Relaxed crystal structures

AgBiS2 (Fd-3m), relaxed in PBEsol:
{"group": "Fd-3m", "origin": 2, "cell": {"a": 11.093}, "sites": [["Ag", "16c", 0, 0, 0], ["Bi", "16d", 0.5, 0.5, 0.5], ["S", "32e", 0.2454, 0.2454, 0.2454]]}
